Relaxed structures: Pbcn FeAl3Si2(001) on Fm-3m ScS(100)

2 cells of FeAl3Si2(001) on 5 of ScS(100), with [1-10] along [01-3]; the film is strained by −3.2% and −3.2% in the plane and +1.8% along its normal. The learned potential PET-MAD placed the film on the substrate, for up to three pairs of terminations. DFT then relaxed up to 6 Å on each side of the interface, with the rest of the substrate held and the rest of the film rigid, and the same atoms of each slab alone.

The interface (36 Al, 12 Fe, 25 S, 25 Sc and 24 Si atoms), relaxed in r2SCAN+rVV10:
122
Lattice="3.6805 7.3609 0 -7.3609 3.6805 0 0 0 40.32" pbc="T T F"
S -1.841 1.835 6.994
S -5.521 5.516 6.994
S -1.84 5.516 6.994
S 1.84 5.516 6.994
S -1.84 9.196 6.994
Sc -3.681 3.675 7.3
Sc 0 3.675 7.3
Sc -3.681 7.355 7.3
Sc 0 7.355 7.3
Sc -3.681 11.036 7.3
Sc -1.839 1.836 9.679
Sc -5.52 5.517 9.679
Sc -1.839 5.517 9.679
Sc 1.841 5.517 9.679
Sc -1.839 9.197 9.679
S -3.682 3.676 9.762
S -0.001 3.676 9.762
S -3.682 7.356 9.762
S -0.001 7.356 9.762
S -3.682 11.037 9.762
Sc 0 0 12.305
S -1.84 1.84 12.305
Sc -3.681 3.68 12.305
Sc 0 3.681 12.305
S -5.521 5.521 12.305
S -1.84 5.521 12.305
S 1.84 5.521 12.305
Sc -3.681 7.361 12.305
Sc 0 7.361 12.305
S -1.84 9.201 12.305
S -0.012 3.677 14.934
Sc -5.532 5.527 14.927
Sc -1.845 5.518 14.915
S -3.679 7.364 14.943
S 0.002 7.353 14.905
Sc -1.831 9.193 14.928
Sc -1.861 1.831 14.971
S -7.359 3.681 14.965
S -3.689 3.684 14.959
Sc 1.848 5.534 14.963
S -1.787 5.455 17.433
S -5.504 5.632 17.43
S -1.819 9.11 17.442
S -1.902 1.824 17.519
S 1.887 5.521 17.488
Sc -3.836 3.673 17.781
Sc -7.269 3.768 17.765
Sc -3.524 7.288 18.029
Sc 0.016 3.701 18.204
Sc 0.023 7.231 18.402
Si -5.643 3.453 20.248
Al -3.088 5.193 20.235
Al -3.208 2.269 20.251
Al 2.501 7.102 20.265
Si 0.049 2.064 20.449
Si -0.031 5.184 20.446
Al -5.121 7.637 20.352
Si -1.971 7.563 20.446
Fe 0.262 7.343 21.235
Fe -1.513 3.636 21.332
Fe -3.393 9.139 21.312
Fe -5.251 5.458 21.429
Si -1.802 1.444 22.144
Si 1.805 5.729 22.188
Si -3.671 6.948 22.239
Si -3.696 3.888 22.256
Al -1.15 9.05 22.307
Al -6.92 3.958 22.386
Al -1.447 5.826 22.378
Al 0.692 3.473 22.451
Al 0.304 7.254 23.643
Al -1.55 3.524 23.683
Al -5.208 5.357 23.718
Al -3.345 9.036 23.672
Al -1.613 1.228 24.987
Al -3.754 3.577 24.995
Al 1.757 5.439 24.968
Al -3.452 6.76 24.991
Si 0.646 3.173 25.148
Si -6.735 3.787 25.144
Si -1.214 5.627 25.144
Si -1.194 8.694 25.148
Fe -1.495 3.451 26.067
Fe -5.177 5.291 26.069
Fe 0.344 7.132 26.069
Fe -3.335 8.972 26.067
Si -3.053 1.948 26.992
Si -3.039 5.011 26.991
Si 2.482 6.851 26.991
Si -4.893 7.468 26.992
Al -0.075 1.738 27.145
Al -5.294 3.08 27.148
Al 0.227 4.92 27.148
Al -1.915 7.258 27.145
Al -1.53 3.499 28.443
Al -5.178 5.355 28.447
Al 0.343 7.195 28.447
Al -3.371 9.02 28.443
Al -3.351 2.144 29.716
Al -2.903 5.361 29.71
Al 2.617 7.201 29.71
Al -5.191 7.665 29.716
Si 0.028 2.102 29.942
Si -5.589 3.297 29.942
Si -0.069 5.138 29.942
Si -1.812 7.623 29.942
Fe -1.592 3.634 30.798
Fe -5.21 5.497 30.801
Fe 0.311 7.337 30.801
Fe -3.432 9.155 30.798
Si -1.762 1.472 31.598
Si -3.776 3.873 31.591
Si 1.745 5.713 31.591
Si -3.603 6.993 31.598
Al 0.61 3.437 32.045
Al -6.861 4.01 32.047
Al -1.34 5.851 32.047
Al -1.231 8.958 32.045
Al -2.011 3.386 33.327
Al -4.747 5.542 33.32
Al 0.773 7.382 33.32
Al -3.851 8.906 33.327

The strained slab of Pbcn FeAl3Si2(001) alone (36 Al, 12 Fe and 24 Si atoms), relaxed in r2SCAN+rVV10:
72
Lattice="3.6805 7.3609 0 -7.3609 3.6805 0 0 0 26.88" pbc="T T F"
Al -3.165 2.138 6.896
Al -3.06 5.241 6.896
Al 2.461 7.081 6.896
Al -5.005 7.659 6.896
Si -0.075 2.017 7.2
Si -5.459 3.29 7.199
Si 0.062 5.13 7.199
Si -1.916 7.538 7.2
Fe -1.526 3.629 7.999
Fe -5.265 5.449 7.999
Fe 0.256 7.29 7.999
Fe -3.366 9.149 7.999
Si -1.862 1.429 8.889
Si -3.677 3.891 8.888
Si 1.844 5.731 8.888
Si -3.702 6.949 8.889
Al 0.736 3.475 9.068
Al -6.982 3.97 9.067
Al -1.461 5.81 9.067
Al -1.105 8.996 9.068
Al -1.515 3.512 10.349
Al -5.205 5.348 10.349
Al 0.316 7.189 10.349
Al -3.355 9.033 10.349
Al -1.625 1.232 11.644
Al -3.753 3.585 11.64
Al 1.768 5.426 11.64
Al -3.465 6.753 11.644
Si 0.644 3.17 11.806
Si -6.737 3.783 11.802
Si -1.216 5.623 11.802
Si -1.196 8.69 11.806
Fe -1.497 3.447 12.725
Fe -5.179 5.288 12.727
Fe 0.342 7.128 12.727
Fe -3.337 8.968 12.725
Si -3.055 1.944 13.65
Si -3.041 5.007 13.649
Si 2.48 6.848 13.649
Si -4.895 7.465 13.65
Al -0.077 1.734 13.803
Al -5.296 3.076 13.806
Al 0.225 4.917 13.806
Al -1.917 7.255 13.803
Al -1.532 3.495 15.101
Al -5.18 5.351 15.105
Al 0.341 7.192 15.105
Al -3.373 9.016 15.101
Al -3.353 2.14 16.374
Al -2.905 5.357 16.368
Al 2.615 7.198 16.368
Al -5.193 7.661 16.374
Si 0.026 2.098 16.6
Si -5.591 3.294 16.6
Si -0.071 5.134 16.6
Si -1.814 7.619 16.6
Fe -1.594 3.631 17.456
Fe -5.212 5.493 17.459
Fe 0.309 7.333 17.459
Fe -3.434 9.151 17.456
Si -3.778 3.869 18.249
Si 1.743 5.709 18.249
Si -1.764 1.469 18.256
Si -3.605 6.989 18.256
Al 0.608 3.433 18.703
Al -6.863 4.006 18.705
Al -1.343 5.847 18.705
Al -1.233 8.954 18.703
Al -2.013 3.382 19.985
Al -4.749 5.538 19.978
Al 0.771 7.378 19.978
Al -3.854 8.903 19.985

The interface (36 Al, 12 Fe, 25 S, 25 Sc and 24 Si atoms), relaxed in r2SCAN+rVV10:
122
Lattice="3.6805 7.3609 0 -7.3609 3.6805 0 0 0 40.32" pbc="T T F"
S -1.841 1.835 7.107
S -5.521 5.516 7.107
S -1.84 5.516 7.107
S 1.84 5.516 7.107
S -1.84 9.196 7.107
Sc -3.681 3.675 7.412
Sc 0 3.675 7.412
Sc -3.681 7.355 7.412
Sc 0 7.355 7.412
Sc -3.681 11.036 7.412
Sc -1.839 1.836 9.792
Sc -5.52 5.517 9.792
Sc -1.839 5.517 9.792
Sc 1.841 5.517 9.792
Sc -1.839 9.197 9.792
S -3.682 3.676 9.874
S -0.001 3.676 9.874
S -3.682 7.356 9.874
S -0.001 7.356 9.874
S -3.682 11.037 9.874
Sc 0 0 12.418
S -1.84 1.84 12.418
Sc -3.681 3.68 12.418
Sc 0 3.681 12.418
S -5.521 5.521 12.418
S -1.84 5.521 12.418
S 1.84 5.521 12.418
Sc -3.681 7.361 12.418
Sc 0 7.361 12.418
S -1.84 9.201 12.418
S -7.345 3.689 15.037
Sc -1.837 5.531 15.03
S -3.673 7.365 15.012
S 0.015 7.36 14.989
Sc -1.826 9.198 15.045
Sc -1.836 1.83 15.064
S -3.673 3.68 15.051
S 0.006 3.687 15.081
Sc -5.518 5.527 15.089
Sc 1.865 5.538 15.074
S -1.855 5.594 17.537
S -1.841 1.812 17.612
S 1.842 5.473 17.61
S -5.403 5.58 17.641
Sc -0.009 7.365 17.557
S -1.846 9.207 17.581
Sc -7.334 3.695 17.678
Sc -3.613 3.703 17.737
Sc -0.042 3.672 17.881
Sc -3.543 7.33 18.807
Al 0.625 1.966 20.186
Al -2.155 4.052 20.226
Al -0.858 7.519 20.246
Al -4.009 9.812 20.237
Al 1.429 4.358 21.306
Al -4.02 5.677 21.432
Al -4.116 2.61 21.472
Al 1.506 7.59 21.502
Si -2.895 7.983 21.654
Si -6.329 3.721 21.907
Si -0.813 5.514 21.865
Si -1.093 2.424 21.951
Fe -6.235 5.872 22.648
Fe -2.477 4.071 22.702
Fe -0.694 7.719 22.663
Fe -4.323 9.598 22.651
Si 0.918 6.189 23.538
Si -4.689 7.401 23.454
Si -2.865 1.875 23.586
Si -4.609 4.328 23.551
Al -2.456 6.277 23.687
Al -2.065 9.383 23.72
Al -0.595 0.711 23.78
Al -0.165 3.932 23.761
Al -2.435 3.956 25.043
Al -6.149 5.758 25.028
Al -0.651 7.58 25.032
Al -4.293 9.436 25.023
Al -2.57 1.64 26.34
Al -4.705 3.985 26.335
Al 0.816 5.825 26.335
Al -4.41 7.16 26.34
Si -0.324 0.508 26.493
Si -0.304 3.575 26.497
Si -2.164 6.029 26.493
Si -2.144 9.096 26.497
Fe -2.445 3.853 27.416
Fe -6.128 5.693 27.418
Fe -0.607 7.534 27.418
Fe -4.285 9.374 27.416
Si -4.003 2.35 28.341
Si 1.518 4.19 28.341
Si -3.989 5.413 28.34
Si 1.531 7.253 28.34
Al -1.026 2.14 28.494
Al -6.244 3.482 28.497
Al -0.723 5.322 28.497
Al -2.866 7.661 28.494
Al -2.468 3.908 29.79
Al -6.144 5.757 29.795
Al -0.624 7.598 29.795
Al -4.308 9.428 29.79
Al -4.266 2.54 31.061
Al 1.254 4.381 31.061
Al -3.879 5.734 31.055
Al 1.642 7.574 31.055
Si -0.945 2.455 31.255
Si -6.491 3.676 31.255
Si -0.97 5.516 31.255
Si -2.785 7.976 31.255
Fe -2.533 4.022 32.148
Fe -4.373 9.542 32.148
Fe -6.157 5.882 32.152
Fe -0.636 7.722 32.152
Si -2.754 1.858 32.974
Si -4.678 4.29 32.976
Si 0.843 6.13 32.976
Si -4.594 7.379 32.974
Al -0.309 3.844 33.25
Al -2.149 9.365 33.25
Al -0.473 0.72 33.251
Al -2.313 6.241 33.251

The strained slab of Pbcn FeAl3Si2(001) alone (36 Al, 12 Fe and 24 Si atoms), relaxed in r2SCAN+rVV10:
72
Lattice="3.6805 7.3609 0 -7.3609 3.6805 0 0 0 26.88" pbc="T T F"
Al 0.724 2.013 6.893
Al -1.984 4.178 6.89
Al -1.117 7.533 6.893
Al -3.825 9.699 6.89
Al -4.115 2.602 8.178
Al 1.406 4.442 8.178
Al -4.01 5.706 8.176
Al 1.511 7.546 8.176
Si -1.071 2.428 8.586
Si -6.336 3.743 8.591
Si -0.815 5.583 8.592
Si -2.911 7.949 8.585
Fe -2.464 4.077 9.413
Fe -6.213 5.894 9.42
Fe -0.693 7.735 9.42
Fe -4.305 9.598 9.413
Si -2.838 1.877 10.264
Si -4.595 4.359 10.265
Si 0.926 6.2 10.266
Si -4.678 7.398 10.264
Al -0.583 0.729 10.481
Al -0.19 3.925 10.482
Al -2.423 6.25 10.481
Al -2.03 9.445 10.482
Al -2.434 3.942 11.77
Al -6.159 5.766 11.773
Al -0.638 7.606 11.773
Al -4.275 9.463 11.77
Al -2.557 1.654 13.078
Al -4.692 4 13.073
Al 0.828 5.84 13.073
Al -4.398 7.175 13.078
Si -0.312 0.523 13.231
Si -0.292 3.59 13.235
Si -2.152 6.044 13.231
Si -2.132 9.111 13.235
Fe -2.433 3.868 14.154
Fe -6.115 5.708 14.156
Fe -0.594 7.548 14.156
Fe -4.273 9.388 14.154
Si -3.991 2.364 15.079
Si 1.53 4.204 15.079
Si -3.977 5.428 15.078
Si 1.544 7.268 15.078
Al -1.013 2.154 15.232
Al -6.232 3.497 15.235
Al -0.711 5.337 15.235
Al -2.853 7.675 15.232
Al -2.455 3.922 16.528
Al -6.132 5.772 16.533
Al -0.611 7.612 16.533
Al -4.296 9.443 16.528
Al -4.254 2.555 17.799
Al 1.266 4.395 17.799
Al -3.866 5.748 17.793
Al 1.654 7.589 17.793
Si -0.932 2.469 17.994
Si -6.479 3.69 17.993
Si -0.958 5.531 17.993
Si -2.773 7.99 17.994
Fe -2.521 4.036 18.886
Fe -6.145 5.896 18.89
Fe -0.624 7.737 18.89
Fe -4.361 9.557 18.886
Si -2.742 1.873 19.712
Si -4.666 4.304 19.714
Si 0.855 6.144 19.714
Si -4.582 7.394 19.712
Al -0.461 0.735 19.988
Al -0.296 3.859 19.988
Al -2.301 6.255 19.988
Al -2.137 9.379 19.988

The interface (36 Al, 12 Fe, 25 S, 25 Sc and 24 Si atoms), relaxed in r2SCAN+rVV10:
122
Lattice="3.6805 7.3609 0 -7.3609 3.6805 0 0 0 40.32" pbc="T T F"
S -1.841 1.835 6.737
S -5.521 5.516 6.737
S -1.84 5.516 6.737
S 1.84 5.516 6.737
S -1.84 9.196 6.737
Sc -3.681 3.675 7.043
Sc 0 3.675 7.043
Sc -3.681 7.355 7.043
Sc 0 7.355 7.043
Sc -3.681 11.036 7.043
Sc -1.839 1.836 9.422
Sc -5.52 5.517 9.422
Sc -1.839 5.517 9.422
Sc 1.841 5.517 9.422
Sc -1.839 9.197 9.422
S -3.682 3.676 9.505
S -0.001 3.676 9.505
S -3.682 7.356 9.505
S -0.001 7.356 9.505
S -3.682 11.037 9.505
Sc 0 0 12.048
S -1.84 1.84 12.048
Sc -3.681 3.68 12.048
Sc 0 3.681 12.048
S -5.521 5.521 12.048
S -1.84 5.521 12.048
S 1.84 5.521 12.048
Sc -3.681 7.361 12.048
Sc 0 7.361 12.048
S -1.84 9.201 12.048
Sc -1.861 5.504 14.647
S -0.004 7.351 14.64
S -3.675 11.035 14.592
Sc -1.849 1.821 14.695
S -3.693 3.683 14.689
S -0.02 3.682 14.687
Sc -5.55 5.525 14.695
Sc 1.844 5.527 14.707
S -3.691 7.366 14.652
Sc -1.841 9.204 14.727
Sc 0.005 0.093 17.085
S -1.805 5.696 17.149
S -1.925 1.794 17.239
Sc -3.719 3.714 17.346
S 1.84 5.49 17.264
S -5.505 5.605 17.274
S -1.82 9.141 17.303
Sc -0.055 3.696 17.353
Sc -3.655 7.323 18.229
Sc 0.106 7.24 18.377
Al -2.022 4.759 19.399
Al 3.194 6.49 19.507
Al 0.071 1.545 20.537
Al 0.294 4.565 20.475
Al -5.252 2.854 20.63
Al -1.788 7.08 20.611
Si -4.167 5.162 20.661
Si -2.24 2.612 20.895
Si 1.269 6.962 20.938
Si -4.103 8.122 20.86
Fe -5.654 6.655 21.685
Fe -0.152 8.529 21.722
Fe -2.022 4.797 21.783
Fe -3.861 10.326 21.811
Si -0.434 3.279 22.563
Si -5.991 4.474 22.602
Si -0.481 6.289 22.587
Si -2.315 8.745 22.567
Al -1.517 1.027 22.829
Al -3.762 3.372 22.779
Al 1.778 5.158 22.787
Al -3.423 6.45 22.771
Al -1.98 4.669 24.098
Al -5.659 6.532 24.071
Al -0.124 8.385 24.071
Al -3.821 10.208 24.107
Al -0.518 2.907 25.392
Al -5.744 4.242 25.398
Al -0.223 6.082 25.398
Al -2.358 8.428 25.392
Si -3.498 3.111 25.551
Si 2.022 4.951 25.551
Si -3.478 6.178 25.555
Si 2.043 8.018 25.555
Fe -1.941 4.615 26.476
Fe -5.619 6.455 26.474
Fe -0.099 8.296 26.474
Fe -3.781 10.136 26.476
Si 0.184 1.271 27.399
Si 0.198 4.335 27.398
Si -1.657 6.792 27.399
Si -1.643 9.855 27.398
Al -2.057 2.404 27.554
Al -4.199 4.742 27.552
Al 1.321 6.582 27.552
Al -3.897 7.925 27.554
Al -1.949 4.683 28.848
Al -3.789 10.204 28.848
Al -5.646 6.519 28.862
Al -0.125 8.359 28.862
Al -0.097 1.468 30.136
Al -1.937 6.989 30.136
Al -5.233 2.817 30.166
Al 0.288 4.657 30.166
Si -4.119 5.065 30.346
Si 1.402 6.905 30.346
Si -2.308 2.621 30.371
Si -4.148 8.142 30.371
Fe -1.99 4.803 31.166
Fe -5.697 6.631 31.215
Fe -0.177 8.472 31.215
Fe -3.83 10.324 31.166
Si -0.44 3.179 32.117
Si -5.936 4.512 32.075
Si -0.415 6.352 32.075
Si -2.28 8.7 32.117
Al -1.692 0.92 32.397
Al -3.685 3.273 32.409
Al 1.836 5.114 32.409
Al -3.532 6.441 32.397
Al -1.722 4.777 33.642
Al -3.562 10.298 33.642

The strained slab of Pbcn FeAl3Si2(001) alone (36 Al, 12 Fe and 24 Si atoms), relaxed in r2SCAN+rVV10:
72
Lattice="3.6805 7.3609 0 -7.3609 3.6805 0 0 0 28" pbc="T T F"
Al -2.289 4.626 6.832
Al 3.232 6.466 6.832
Al 0.035 1.536 8.103
Al -5.306 2.761 8.11
Al 0.215 4.601 8.11
Al -1.806 7.057 8.103
Si -2.275 2.585 8.396
Si -4.286 5.07 8.411
Si 1.235 6.91 8.411
Si -4.115 8.105 8.396
Fe -2.049 4.817 9.3
Fe -5.707 6.66 9.254
Fe -0.187 8.5 9.254
Fe -3.889 10.338 9.3
Si -0.499 3.254 10.115
Si -6.036 4.467 10.129
Si -0.515 6.307 10.129
Si -2.339 8.775 10.115
Al -1.597 0.983 10.329
Al -3.771 3.327 10.31
Al 1.75 5.168 10.31
Al -3.438 6.503 10.329
Al -2.021 4.685 11.624
Al -5.69 6.544 11.611
Al -0.169 8.385 11.611
Al -3.861 10.206 11.624
Al -0.558 2.916 12.914
Al -5.783 4.251 12.92
Al -0.263 6.091 12.92
Al -2.398 8.437 12.914
Si -3.538 3.12 13.073
Si 1.983 4.96 13.073
Si -3.518 6.187 13.077
Si 2.003 8.027 13.077
Fe -1.98 4.624 13.998
Fe -5.659 6.465 13.995
Fe -0.138 8.305 13.995
Fe -3.821 10.145 13.998
Si 0.144 1.281 14.921
Si 0.158 4.344 14.92
Si -1.696 6.801 14.921
Si -1.682 9.865 14.92
Al -2.097 2.413 15.076
Al -4.239 4.751 15.074
Al 1.282 6.591 15.074
Al -3.937 7.934 15.076
Al -1.989 4.693 16.37
Al -5.685 6.528 16.384
Al -0.165 8.368 16.384
Al -3.829 10.213 16.37
Al -0.137 1.477 17.658
Al -5.273 2.826 17.688
Al 0.248 4.667 17.688
Al -1.977 6.998 17.658
Si -2.348 2.63 17.893
Si -4.159 5.074 17.868
Si 1.362 6.914 17.868
Si -4.188 8.151 17.893
Fe -2.03 4.812 18.688
Fe -5.737 6.641 18.737
Fe -0.216 8.481 18.737
Fe -3.87 10.333 18.688
Si -0.48 3.189 19.639
Si -5.975 4.521 19.597
Si -0.455 6.361 19.597
Si -2.32 8.709 19.639
Al -1.732 0.929 19.919
Al -3.725 3.283 19.931
Al 1.796 5.123 19.931
Al -3.572 6.45 19.919
Al -1.762 4.786 21.164
Al -3.602 10.307 21.164
